Relaxed structures from a DFT study of these cases:
- N on Si's site with added H near the interface of Al2O3 on Si(001)
- N on Si's site near the interface of Al2O3 on Si(001)

They can include metastable forms and reference structures, such as a clean host or a free molecule. Learned potentials proposed many of the starting structures, and made any amorphous part.

A periodic cell (Al54H5NO93Si103, charge -1, net moment 1 μB), relaxed in r2SCAN:
256
Lattice="10.8885 0 0 0 10.8885 0 0.0498 0.3116 31.9149" pbc="T T T"
O 1.442 4.234 0.049
O 4.032 7.093 0.102
Si 8.369 2.584 0.537
Si 0.236 5.293 0.528
Si 5.104 5.92 0.525
Si 6.008 10.428 0.485
Si 7.735 8.756 0.626
Si 10.698 0.45 0.663
Si 2.56 3.18 0.69
Si 3.042 8.256 0.711
Si 6.873 1.333 1.829
Si 1.385 6.959 1.802
Si 6.805 6.969 1.833
Si 9.563 4.162 1.872
Si 9.498 9.695 1.858
Si 1.43 1.544 1.955
Si 4.108 4.332 1.969
Si 4.318 9.675 1.995
Si 5.52 2.83 3.137
Si 2.843 0.148 3.227
Si 8.204 5.585 3.158
Si 0.033 8.313 3.158
Si 8.213 0.128 3.333
Si 0.007 2.85 3.318
Si 2.712 5.652 3.301
Si 5.546 8.263 3.369
Si 6.859 4.202 4.534
Si 1.418 9.664 4.54
Si 4.164 1.53 4.588
Si 1.389 4.24 4.636
Si 9.561 6.955 4.551
Si 9.57 1.487 4.675
Si 4.11 6.946 4.666
Si 6.891 9.635 4.699
Si 5.494 5.541 5.939
Si 0.078 0.114 5.959
Si 5.496 0.147 5.981
Si 2.784 2.867 5.955
Si 8.196 2.876 5.971
Si 0.026 5.61 5.96
Si 2.746 8.323 5.969
Si 8.25 8.273 6.01
Si 1.433 1.487 7.316
Si 4.14 4.213 7.328
Si 9.568 4.237 7.32
Si 6.849 6.898 7.322
Si 1.404 6.952 7.339
Si 4.115 9.665 7.326
Si 9.619 9.652 7.338
Si 6.854 1.507 7.35
Si 2.769 0.123 8.7
Si 8.24 0.126 8.68
Si 0.064 2.866 8.652
Si 5.483 2.866 8.704
Si 2.783 5.578 8.686
Si 8.214 5.568 8.701
Si 0.066 8.308 8.716
Si 5.466 8.264 8.662
Si 4.127 1.487 10.043
Si 9.611 1.508 10.03
Si 1.418 4.217 10.041
Si 9.574 6.949 10.044
Si 6.852 9.616 9.99
Si 6.855 4.218 10.07
Si 4.131 6.914 10.091
Si 1.424 9.652 10.092
Si 5.535 0.124 11.336
Si 0.058 0.145 11.427
Si 2.756 2.826 11.402
Si 8.228 2.845 11.395
Si 0.053 5.6 11.381
Si 8.197 8.284 11.4
Si 5.541 5.584 11.467
Si 2.766 8.277 11.46
Si 7.06 1.278 12.715
Si 4.22 4.091 12.723
Si 9.557 4.265 12.718
Si 4.213 9.662 12.707
Si 9.377 9.833 12.717
Si 1.398 1.502 12.824
Si 1.32 6.959 12.822
Si 6.895 6.966 12.877
N 8.23 11.013 13.378
Si 2.825 5.481 14.012
Si 5.578 2.648 14.127
Si 10.841 2.924 14.098
Si 2.849 10.963 14.07
Si 8.263 5.539 14.223
Si 5.553 8.424 14.186
Si 10.703 8.371 14.187
H 7.897 10.687 14.313
Si 4.123 6.968 15.244
Si 1.461 4.165 15.379
Si 1.391 9.659 15.361
Si 6.84 4.088 15.48
Si 4.157 1.384 15.578
Si 9.562 1.759 15.683
Si 9.52 6.908 15.735
Si 6.73 9.584 15.901
Si 0.482 0.605 16.453
Si 2.218 2.261 16.581
Si 5.584 5.726 16.551
Si 2.635 8.119 16.62
Si 0.497 5.77 16.768
Si 7.889 2.692 17.099
Si 7.833 7.971 17.143
Si 5.586 0.3 17.167
O 1.532 7.002 17.16
O 6.746 6.596 17.516
O 6.917 1.354 17.586
H 4.728 5.106 17.592
O 3.537 8.706 17.806
H 0.21 0.279 17.881
O 2.243 2.337 18.249
O 0.444 5.013 18.225
O 8.159 3.393 18.502
O 8.393 8.578 18.538
O 5.17 0.336 18.816
Al 1.643 0.844 19.317
Al 1.144 3.617 19.252
Al 6.374 6.215 19.346
O 1.535 10.018 19.308
Al 6.983 0.877 19.466
O 2.592 4.694 19.537
Al 3.734 8.29 19.473
O 8.756 0.603 19.629
O 5.429 7.648 19.552
O 0.364 2.056 19.68
O 5.563 4.737 19.737
Al 1.196 6.047 19.748
O 7.974 5.677 19.822
O 2.26 7.474 20.014
Al 8.61 9.632 19.996
O 10.712 7.195 20.108
Al 7.514 3.853 20.173
O 6.56 2.291 20.368
Al 0.869 8.773 20.368
O 6.878 10.162 20.428
O 2.924 1.025 20.539
Al 4.021 4.488 20.518
Al 4.456 11.023 20.492
Al 9.82 1.641 20.612
O 0.404 4.654 20.609
Al 9.11 6.696 20.702
O 4.288 9.332 20.798
O 10.183 9.633 20.799
O 9.052 3.181 21.14
Al 6.059 8.553 21.067
O 8.107 8.153 21.157
O 4.178 3.084 21.579
O 6.111 6.744 21.793
O 5.181 0.751 22.003
O 10.608 0.958 22.035
O 6.914 4.097 22.046
O 3.445 5.52 21.958
Al 2.908 1.906 22.071
Al 5.852 2.516 22.087
Al 10.426 4.485 22.117
O 1.388 9.22 22.119
O 9.094 5.731 22.212
O 1.598 3.093 22.399
Al 10.659 10.06 22.511
Al 4.67 6.508 22.721
O 6.247 9.156 22.819
O 7.364 1.702 22.93
Al 2.2 4.666 22.922
Al 8.224 8.484 22.945
Al 6.68 10.946 22.924
Al 8.333 3.157 22.95
O 0.74 5.625 23.042
Al 7.206 5.644 23.045
O 10.015 8.337 23.203
O 2.215 0.884 23.325
O 3.987 7.978 23.307
O 8.384 10.263 23.273
O 10.092 3.211 23.408
Al 2.442 8.792 23.418
Al 0.474 1.865 23.456
Al 0.037 7.01 23.937
O 5.268 2.759 23.962
O 5.495 5.604 23.968
O 7.698 7.161 23.99
O 10.802 10.828 24.247
O 7.959 4.388 24.281
Al 5.004 9.191 24.299
O 2.995 4.195 24.42
O 5.748 10.85 24.539
O 1.478 7.854 24.578
Al 4.758 4.25 24.691
O 3.198 9.76 24.772
Al 9.182 10.515 24.848
Al 2.126 0.462 25.075
Al 5.07 1.447 25.085
O 1.046 2.097 25.263
O 10.268 6.181 25.35
Al 8.873 5.096 25.568
O 3.441 1.598 25.692
Al 7.42 7.702 25.661
O 5.732 8.307 25.674
O 8.57 9.081 25.714
Al 2.328 3.185 25.82
O 8.599 0.645 26.198
Al 2.027 8.481 26.181
O 1.432 10.255 26.447
O 4.511 4.377 26.475
O 7.739 6.121 26.461
O 5.885 2.047 26.553
O 1.856 4.922 26.579
O 9.873 4.252 26.801
O 3.485 7.464 26.766
Al 0.286 5.777 26.904
Al 3.407 5.731 27.048
Al 7.367 1.399 27.158
O 0.817 7.552 27.176
Al 5.196 8.133 27.428
Al 8.244 9.78 27.373
O 2.759 2.91 27.714
Al 4.739 2.894 27.663
O 7.273 8.318 27.704
Al 0.415 10.888 27.749
Al 9.679 3.006 27.981
O 9.948 9.75 27.983
O 7.969 2.673 28.169
Al 7.631 6.617 28.182
O 7.059 10.92 28.206
O 10.629 1.55 28.329
O 5.673 6.571 28.276
O 4.69 9.446 28.393
O 9.451 6.917 28.545
Al 10.665 8.155 28.483
O 0.517 5.257 28.676
O 4.446 1.38 28.771
Al 1.914 4.223 28.807
O 3.33 5.303 28.832
Al 2.717 1.571 28.934
O 5.614 3.799 28.947
O 1.814 10.969 28.933
Al 5.466 10.781 29.111
O 7.971 5.249 29.304
Al 5.01 5.418 29.408
Al 7.295 3.659 29.523
Al 9.824 5.432 29.616
O 9.908 3.537 29.677
O 1.656 2.732 29.864
O 0.592 8.597 29.889
Al 10.868 2.105 30.163
Al 1.424 9.963 30.369
O 5.714 10.932 30.834
O 0.411 0.454 31.018
O 5.529 5.557 31.03
O 7.535 3.17 31.146
O 10.298 6.025 31.174
H 8.196 8.687 31.155
H 3.416 2.859 31.524
O 2.631 9.633 31.509
O 9.79 1.998 31.872

A periodic cell (Al54H5NO93Si103, charge -2), relaxed in r2SCAN:
256
Lattice="10.8885 0 0 0 10.8885 0 0.0498 0.3116 31.9149" pbc="T T T"
O 1.435 4.228 0.051
O 4.032 7.092 0.099
Si 8.365 2.581 0.536
Si 0.23 5.289 0.532
Si 5.102 5.917 0.525
Si 6.006 10.424 0.487
Si 7.734 8.752 0.625
Si 10.696 0.449 0.664
Si 2.555 3.175 0.689
Si 3.041 8.253 0.713
Si 6.872 1.328 1.829
Si 1.384 6.955 1.802
Si 6.804 6.965 1.833
Si 9.559 4.158 1.875
Si 9.499 9.691 1.855
Si 1.428 1.54 1.957
Si 4.106 4.327 1.967
Si 4.317 9.671 1.998
Si 5.519 2.827 3.138
Si 2.843 0.145 3.23
Si 8.202 5.582 3.161
Si 0.033 8.31 3.159
Si 8.213 0.122 3.331
Si 0.005 2.846 3.321
Si 2.712 5.647 3.3
Si 5.547 8.259 3.371
Si 6.858 4.198 4.536
Si 1.417 9.66 4.543
Si 4.165 1.527 4.59
Si 1.389 4.238 4.637
Si 9.562 6.952 4.553
Si 9.568 1.48 4.674
Si 4.11 6.942 4.666
Si 6.893 9.632 4.702
Si 5.494 5.538 5.941
Si 0.076 0.111 5.961
Si 5.498 0.145 5.984
Si 2.785 2.866 5.959
Si 8.195 2.868 5.97
Si 0.028 5.607 5.963
Si 2.747 8.319 5.971
Si 8.253 8.27 6.014
Si 1.431 1.485 7.316
Si 4.142 4.213 7.334
Si 9.57 4.226 7.317
Si 1.407 6.95 7.345
Si 6.851 6.893 7.323
Si 9.621 9.649 7.345
Si 4.116 9.662 7.328
Si 6.854 1.505 7.357
Si 2.766 0.121 8.696
Si 8.244 0.126 8.686
Si 0.068 2.864 8.658
Si 5.483 2.865 8.713
Si 2.786 5.577 8.694
Si 8.216 5.553 8.694
Si 0.07 8.305 8.723
Si 5.47 8.262 8.663
Si 4.112 1.489 10.043
Si 9.618 1.507 10.039
Si 1.421 4.215 10.05
Si 9.581 6.926 10.031
Si 6.854 9.613 9.992
Si 6.863 4.212 10.078
Si 4.137 6.916 10.098
Si 1.428 9.654 10.099
Si 5.526 0.13 11.323
Si 0.068 0.151 11.442
Si 2.749 2.824 11.419
Si 8.242 2.847 11.407
Si 0.058 5.597 11.391
Si 8.205 8.258 11.377
Si 5.546 5.583 11.473
Si 2.776 8.283 11.467
Si 7.056 1.268 12.698
Si 4.227 4.088 12.729
Si 9.577 4.257 12.737
Si 4.216 9.679 12.714
Si 9.377 9.803 12.686
Si 1.328 6.967 12.825
Si 1.38 1.524 12.861
Si 6.904 6.969 12.877
N 8.148 10.907 13.271
Si 2.841 5.494 14.011
Si 5.603 2.652 14.125
Si 2.853 10.977 14.084
Si 10.811 2.92 14.175
Si 8.271 5.541 14.222
Si 5.572 8.443 14.184
Si 10.718 8.385 14.189
H 7.921 10.689 14.265
Si 4.14 6.987 15.232
Si 1.478 4.177 15.367
Si 1.389 9.687 15.386
Si 6.882 4.066 15.484
Si 4.18 1.404 15.582
Si 9.458 1.678 15.617
Si 9.536 6.914 15.728
Si 6.751 9.6 15.89
Si 0.459 0.676 16.42
Si 5.609 5.724 16.51
Si 2.231 2.279 16.56
Si 2.644 8.128 16.614
Si 0.514 5.772 16.757
Si 7.986 2.693 17.107
Si 7.851 7.992 17.128
Si 5.623 0.319 17.157
O 1.548 7.004 17.162
O 6.766 6.603 17.49
O 6.945 1.364 17.601
H 4.762 5.139 17.581
O 3.54 8.7 17.815
H 0.267 0.34 17.866
O 2.232 2.349 18.238
O 0.452 5.026 18.225
O 8.149 3.397 18.535
O 8.39 8.586 18.544
O 5.189 0.34 18.813
Al 1.148 3.615 19.235
Al 1.638 0.841 19.282
Al 6.373 6.199 19.275
O 1.524 10.014 19.315
Al 6.986 0.894 19.455
O 2.596 4.696 19.54
Al 3.735 8.275 19.474
O 8.758 0.608 19.644
O 5.429 7.619 19.564
O 0.376 2.059 19.705
O 5.572 4.731 19.743
Al 1.19 6.046 19.734
O 7.96 5.688 19.823
O 2.256 7.47 20.024
Al 8.606 9.643 19.998
O 10.705 7.195 20.109
Al 7.49 3.86 20.173
O 6.556 2.287 20.388
Al 0.863 8.77 20.366
O 2.928 1.015 20.515
Al 4.024 4.488 20.514
O 6.877 10.175 20.452
Al 4.466 11.016 20.476
Al 9.821 1.651 20.615
O 0.407 4.653 20.608
Al 9.097 6.704 20.691
O 4.297 9.323 20.794
O 10.177 9.631 20.81
Al 6.065 8.538 21.066
O 9.049 3.19 21.155
O 8.098 8.158 21.161
O 4.172 3.083 21.578
O 6.112 6.749 21.829
O 5.161 0.749 22.01
Al 2.908 1.888 22.05
O 3.446 5.516 21.965
O 10.584 0.96 22.056
Al 5.843 2.513 22.089
O 6.904 4.097 22.057
Al 10.405 4.488 22.099
O 1.381 9.213 22.123
O 9.084 5.742 22.209
O 1.602 3.082 22.398
Al 10.657 10.058 22.515
Al 4.665 6.506 22.732
O 6.244 9.152 22.826
O 7.354 1.701 22.943
Al 2.192 4.66 22.912
Al 8.217 8.483 22.946
Al 6.673 10.943 22.913
Al 8.325 3.157 22.953
O 0.731 5.619 23.038
Al 7.197 5.65 23.042
O 10.007 8.334 23.209
O 2.207 0.878 23.316
O 3.98 7.976 23.315
O 8.378 10.261 23.287
Al 0.477 1.888 23.439
O 10.089 3.225 23.411
Al 2.432 8.781 23.419
Al 10.917 7.002 23.929
O 5.253 2.757 23.966
O 5.485 5.607 23.988
O 7.7 7.16 24
O 7.951 4.389 24.285
Al 5 9.187 24.297
O 10.816 10.798 24.263
O 2.979 4.2 24.425
O 5.734 10.845 24.538
O 1.472 7.839 24.579
Al 4.744 4.247 24.689
O 3.177 9.748 24.782
Al 9.187 10.503 24.853
Al 2.089 0.45 25.061
Al 5.048 1.439 25.078
O 1.028 2.096 25.256
O 10.266 6.177 25.352
Al 8.867 5.097 25.566
O 3.418 1.585 25.681
Al 7.416 7.701 25.662
O 5.728 8.309 25.68
O 8.57 9.074 25.73
Al 2.32 3.17 25.811
O 8.598 0.638 26.202
Al 2.023 8.483 26.174
O 4.506 4.372 26.477
O 7.739 6.124 26.468
O 1.42 10.251 26.457
O 5.868 2.035 26.551
O 1.85 4.909 26.602
O 9.865 4.252 26.802
O 3.479 7.46 26.768
Al 0.279 5.778 26.903
Al 3.407 5.728 27.046
Al 7.357 1.394 27.15
O 0.811 7.551 27.177
Al 5.191 8.132 27.431
Al 8.239 9.778 27.381
O 2.759 2.899 27.706
Al 4.733 2.89 27.662
O 7.262 8.32 27.72
Al 0.408 10.885 27.756
Al 9.669 3.002 27.977
O 9.941 9.749 27.998
O 7.958 2.671 28.161
Al 7.625 6.619 28.187
O 7.052 10.921 28.207
O 10.62 1.549 28.33
O 5.665 6.567 28.276
O 4.682 9.444 28.398
Al 10.662 8.153 28.487
O 9.441 6.923 28.557
O 0.505 5.262 28.678
O 4.441 1.379 28.778
Al 1.905 4.224 28.776
O 3.325 5.298 28.829
Al 2.712 1.572 28.934
O 5.609 3.795 28.946
O 1.81 10.969 28.937
Al 5.46 10.779 29.114
O 7.963 5.247 29.304
Al 5.003 5.413 29.408
Al 7.291 3.655 29.52
Al 9.817 5.431 29.618
O 9.897 3.535 29.672
O 1.646 2.739 29.85
O 0.594 8.595 29.89
Al 10.863 2.108 30.162
Al 1.423 9.963 30.372
O 5.712 10.927 30.835
O 0.411 0.456 31.017
O 5.525 5.555 31.029
O 7.532 3.165 31.144
O 10.291 6.02 31.177
H 8.19 8.684 31.152
H 3.405 2.855 31.518
O 2.631 9.631 31.51
O 9.788 1.997 31.868

A periodic cell (Al54H5NO93Si103, charge +2), relaxed in r2SCAN:
256
Lattice="10.8885 0 0 0 10.8885 0 0.0498 0.3116 31.9149" pbc="T T T"
O 1.482 4.267 0.031
O 4.052 7.111 0.113
Si 8.385 2.586 0.542
Si 0.256 5.304 0.513
Si 5.121 5.933 0.522
Si 6.023 10.443 0.489
Si 7.76 8.781 0.639
Si 10.712 0.446 0.678
Si 2.59 3.208 0.685
Si 3.054 8.272 0.705
Si 6.886 1.352 1.845
Si 1.397 6.978 1.803
Si 6.823 6.99 1.831
Si 1.453 1.568 1.944
Si 9.584 4.178 1.867
Si 9.509 9.716 1.892
Si 4.125 4.361 1.984
Si 4.327 9.696 1.994
Si 5.541 2.861 3.148
Si 2.865 0.18 3.224
Si 8.229 5.611 3.152
Si 0.054 8.336 3.171
Si 0.035 2.878 3.312
Si 2.728 5.684 3.309
Si 8.231 0.163 3.358
Si 5.562 8.288 3.366
Si 6.884 4.24 4.538
Si 1.443 9.699 4.543
Si 4.182 1.56 4.59
Si 1.405 4.27 4.639
Si 9.578 6.981 4.554
Si 9.6 1.534 4.689
Si 4.13 6.983 4.675
Si 6.901 9.663 4.704
Si 5.524 5.582 5.946
Si 0.113 0.157 5.967
Si 5.512 0.183 5.985
Si 2.803 2.901 5.957
Si 8.227 2.93 5.984
Si 0.045 5.646 5.964
Si 8.268 8.305 6.011
Si 2.77 8.37 5.979
Si 1.469 1.528 7.338
Si 6.881 1.546 7.34
Si 4.161 4.25 7.318
Si 9.591 4.299 7.347
Si 6.874 6.941 7.339
Si 1.42 6.995 7.335
Si 4.139 9.71 7.345
Si 9.635 9.698 7.324
Si 2.817 0.175 8.74
Si 8.264 0.173 8.674
Si 0.085 2.911 8.662
Si 5.517 2.912 8.689
Si 2.808 5.623 8.668
Si 8.244 5.641 8.746
Si 5.498 8.315 8.681
Si 0.079 8.366 8.704
Si 9.615 1.555 10.031
Si 1.446 4.272 10.025
Si 6.89 9.676 10.006
Si 4.212 1.541 10.073
Si 6.869 4.256 10.069
Si 4.149 6.957 10.076
Si 9.598 7.064 10.089
Si 1.425 9.7 10.087
Si 0.076 0.221 11.427
Si 5.633 0.173 11.405
Si 2.807 2.891 11.376
Si 8.248 2.898 11.411
Si 0.091 5.673 11.361
Si 2.775 8.317 11.43
Si 5.555 5.628 11.455
Si 8.211 8.417 11.489
Si 4.235 4.151 12.726
Si 9.578 4.352 12.67
Si 4.195 9.722 12.669
Si 7.076 1.424 12.848
Si 1.459 1.56 12.77
Si 1.372 6.995 12.814
Si 9.499 9.917 12.844
Si 6.935 6.967 12.87
N 8.434 0.392 13.872
Si 10.848 2.951 13.973
Si 2.835 5.511 14.025
Si 5.519 8.435 14.077
Si 2.84 10.999 14.053
Si 5.535 2.731 14.184
Si 8.279 5.555 14.237
Si 10.788 8.38 14.192
H 7.843 10.677 14.466
Si 9.403 1.531 15.207
Si 4.18 6.972 15.334
Si 1.385 4.207 15.358
Si 1.428 9.69 15.372
Si 6.832 4.135 15.516
Si 4.042 1.462 15.579
Si 9.511 6.986 15.69
Si 6.161 9.238 16.173
Si 0.321 0.582 16.335
Si 2.05 2.279 16.563
Si 2.653 8.161 16.631
Si 5.631 5.724 16.691
Si 0.467 5.843 16.747
Si 7.868 2.585 16.982
O 1.545 7.037 17.123
Si 5.42 0.405 17.211
Si 7.817 7.87 17.19
O 6.898 1.234 17.46
O 6.862 6.534 17.496
H 10.752 0.322 17.726
H 4.714 5.094 17.66
O 3.597 8.748 17.797
O 2.132 2.306 18.212
O 0.4 5.042 18.16
O 8.314 3.199 18.383
O 8.468 8.624 18.435
O 5.093 0.404 18.833
O 1.441 10.044 19.203
Al 1.588 0.856 19.317
Al 0.939 3.639 19.28
Al 6.986 0.811 19.477
O 5.457 7.612 19.541
Al 3.758 8.232 19.457
O 8.747 0.537 19.611
O 2.4 4.642 19.634
O 0.29 2.028 19.678
O 5.324 4.736 19.754
Al 1.134 6.06 19.751
O 7.942 5.524 19.869
O 2.245 7.473 19.948
Al 6.274 6.121 19.983
Al 8.628 9.542 19.967
Al 7.711 3.703 20.136
O 10.69 7.234 20.07
O 6.585 2.292 20.282
Al 0.853 8.797 20.333
O 6.885 10.067 20.293
O 0.087 4.747 20.501
Al 4.354 11.056 20.52
O 2.816 1.022 20.579
Al 3.859 4.426 20.568
Al 9.812 1.503 20.654
Al 9.185 6.509 20.728
O 4.26 9.343 20.736
O 10.173 9.633 20.8
Al 6.014 8.63 21.004
O 8.134 8.032 21.098
O 9.086 3.048 21.165
O 4.114 3.019 21.61
O 6.099 6.652 21.728
O 5.269 0.706 21.918
Al 2.689 2.015 22.05
O 6.938 4.038 22.03
O 3.43 5.526 21.98
O 10.62 0.892 22.074
Al 5.847 2.491 22.063
O 1.393 9.216 22.096
O 1.478 3.312 22.183
Al 10.553 4.355 22.175
O 9.111 5.601 22.273
Al 10.631 9.993 22.526
Al 4.686 6.463 22.745
O 6.229 9.12 22.747
O 7.39 1.649 22.887
Al 8.224 8.401 22.889
Al 6.692 10.914 22.919
Al 8.349 3.101 22.964
Al 2.207 4.71 22.974
O 0.748 5.649 23.037
Al 7.26 5.53 23.103
O 10.015 8.286 23.185
O 8.374 10.184 23.229
O 3.994 7.933 23.292
O 2.091 1.049 23.37
Al 2.45 8.765 23.398
O 10.097 3.111 23.479
Al 0.313 1.667 23.661
O 5.31 2.711 23.946
O 5.509 5.529 23.951
Al 10.923 6.991 23.971
O 7.657 7.113 23.953
O 7.962 4.303 24.315
Al 4.999 9.182 24.271
O 10.716 10.802 24.274
O 2.988 4.07 24.389
O 5.795 10.819 24.519
O 1.483 7.867 24.588
O 3.253 9.859 24.583
Al 4.754 4.179 24.692
Al 9.096 10.452 24.846
Al 2.215 0.452 25.103
Al 5.116 1.416 25.089
O 1.024 2.002 25.409
O 10.262 6.133 25.355
Al 8.875 5.039 25.594
Al 7.386 7.649 25.646
O 5.703 8.275 25.645
O 3.485 1.592 25.705
O 8.539 9.016 25.697
Al 2.311 3.154 25.869
O 8.556 0.591 26.185
Al 1.973 8.39 26.245
O 7.722 6.073 26.443
O 1.495 10.186 26.421
O 4.485 4.33 26.467
O 1.857 4.913 26.511
O 5.9 2.021 26.562
O 9.878 4.207 26.815
O 3.463 7.43 26.764
Al 0.284 5.707 26.916
Al 3.392 5.69 27.064
Al 7.365 1.356 27.187
O 0.781 7.485 27.201
Al 5.19 8.1 27.424
Al 8.23 9.73 27.368
O 2.733 2.893 27.748
Al 4.73 2.852 27.669
O 7.249 8.268 27.682
Al 0.429 10.856 27.707
O 9.957 9.709 27.932
Al 9.684 2.961 27.999
O 7.975 2.628 28.189
Al 7.616 6.567 28.172
O 7.058 10.868 28.219
O 10.627 1.502 28.336
O 5.652 6.523 28.253
O 4.684 9.409 28.393
O 9.432 6.873 28.544
Al 10.634 8.119 28.499
O 0.526 5.198 28.681
O 4.437 1.338 28.763
O 3.318 5.27 28.848
Al 2.709 1.527 28.947
Al 1.918 4.177 28.914
O 1.801 10.927 28.919
O 5.601 3.762 28.954
Al 5.46 10.742 29.119
O 7.962 5.203 29.296
Al 5.006 5.387 29.413
Al 7.283 3.618 29.53
Al 9.815 5.391 29.617
O 9.917 3.497 29.69
O 1.662 2.669 29.92
O 0.565 8.566 29.899
Al 10.86 2.053 30.17
Al 1.407 9.933 30.364
O 5.719 10.927 30.84
O 0.398 0.417 31.034
O 5.53 5.556 31.032
O 7.539 3.156 31.161
O 10.302 6.008 31.164
H 8.245 8.717 31.175
H 3.47 2.906 31.528
O 2.633 9.631 31.496
O 9.8 1.988 31.894
